Relaxed structures from a DFT study of gaseous InCl3(NCMe); name: (acetonitrile)trichloroindium

They can include metastable forms and fragments. An ion may have rearranged or come apart. Learned potentials proposed many of the starting structures.

The neutral form of InCl3(NCMe) (2 C, 3 Cl, 3 H, 1 In and 1 N atoms, singlet), relaxed in ωB97X-D3(BJ):
10
pbc="F F F"
In 0.255 1.108 2.256
Cl 0.523 -0.778 3.568
Cl -1.802 2.164 2.3
Cl 2.122 2.408 1.847
C -0.24 -1.032 -2.104
C -0.072 -0.401 -0.805
N 0.059 0.096 0.215
H 0.144 -2.052 -2.061
H 0.311 -0.464 -2.855
H -1.3 -1.049 -2.361

The cation of InCl3(NCMe) (2 C, 3 Cl, 3 H, 1 In and 1 N atoms, charge +1, doublet), relaxed in ωB97X-D3(BJ):
10
pbc="F F F"
In -0.328 1.54 1.776
Cl -1.184 0.106 3.492
Cl -2.717 1.611 1.9
Cl 1.232 3.156 1.806
C 0.604 -1.366 -1.879
C 0.297 -0.498 -0.759
N 0.054 0.187 0.125
H 1.428 -2.027 -1.601
H 0.894 -0.752 -2.734
H -0.28 -1.957 -2.126

The anion of InCl3(NCMe) (2 C, 3 Cl, 3 H, 1 In and 1 N atoms, charge -1, doublet), relaxed in ωB97X-D3(BJ):
10
pbc="F F F"
In 2.223 1.402 1.28
Cl 0.847 0.171 2.857
Cl 0.705 2.902 0.122
Cl 2.943 -0.224 -0.374
C -0.754 -0.47 -0.432
C -1.851 -1.185 -1.077
N -2.715 -1.748 -1.587
H -0.824 0.6 -0.634
H 0.207 -0.828 -0.804
H -0.783 -0.62 0.648

The neutral form of InCl2(NCMe) (2 C, 2 Cl, 3 H, 1 In and 1 N atoms, doublet), relaxed in ωB97X-D3(BJ):
9
pbc="F F F"
In 0.322 2.773 1.099
Cl 2.456 2.047 1.809
Cl -1.474 2.051 2.46
C -0.279 -1.619 -1.024
C -0.097 -0.224 -0.65
N 0.046 0.87 -0.348
H -0.497 -1.687 -2.091
H 0.633 -2.174 -0.801
H -1.109 -2.036 -0.454

The cation of InCl2(NCMe) (2 C, 2 Cl, 3 H, 1 In and 1 N atoms, charge +1, singlet), relaxed in ωB97X-D3(BJ):
9
pbc="F F F"
In 0.924 2.323 1.05
Cl 2.34 3.185 -0.449
Cl -0.059 2.552 3.044
C -0.703 -1.769 -0.798
C -0.209 -0.526 -0.24
N 0.18 0.456 0.202
H -1.414 -1.543 -1.595
H 0.138 -2.337 -1.203
H -1.197 -2.342 -0.011

The anion of InCl2(NCMe) (2 C, 2 Cl, 3 H, 1 In and 1 N atoms, charge -1, singlet), relaxed in ωB97X-D3(BJ):
9
pbc="F F F"
In 1.726 0.96 3.247
Cl 2.627 0.767 0.873
Cl -0.669 0.293 2.703
C -0.503 -0.244 -0.674
C -0.825 -0.518 -2.072
N -1.088 -0.735 -3.171
H -0.663 -1.134 -0.065
H 0.538 0.066 -0.56
H -1.142 0.546 -0.281
